Relaxed crystal structures

PbTiS2 (R-3m), relaxed in r2SCAN+rVV10:
{"group": "R-3m", "cell": {"a": 3.416, "c": 26}, "sites": [["Pb", "3a", 0, 0, 0], ["Ti", "3b", 0, 0, 0.5], ["S", "6c", 0, 0, 0.1118]]}

HgTiS2 (R-3m), relaxed in r2SCAN+rVV10:
{"group": "R-3m", "cell": {"a": 3.367, "c": 26.722}, "sites": [["Hg", "3a", 0, 0, 0], ["Ti", "3b", 0, 0, 0.5], ["S", "6c", 0, 0, 0.1133]]}

AgNbS2 (P63mc), relaxed in r2SCAN+rVV10:
{"group": "P6_3mc", "cell": {"a": 3.33, "c": 15.048}, "sites": [["Nb", "2a", 0, 0, 0.25], ["S", "2b", "1/3", "2/3", 0.3525], ["S", "2b", "1/3", "2/3", 0.1436], ["Ag", "2b", "1/3", "2/3", 0.513]]}

CuNiS2 (P3m1), relaxed in r2SCAN+rVV10:
{"group": "P3m1", "cell": {"a": 3.419, "c": 6.014}, "sites": [["Ni", "1a", 0, 0, 0], ["S", "1b", "1/3", "2/3", 0.1918], ["S", "1c", "2/3", "1/3", 0.7621], ["Cu", "1b", "1/3", "2/3", 0.5523]]}

BaNiS2 (P4/nmm), relaxed in optB86b-vdW:
{"group": "P4/nmm", "origin": 2, "cell": {"a": 4.383, "c": 8.836}, "sites": [["Ba", "2c", 0.25, 0.25, 0.3004], ["Ni", "2c", 0.25, 0.25, 0.9136], ["S", "2a", 0.75, 0.25, 0], ["S", "2c", 0.25, 0.25, 0.6543]]}
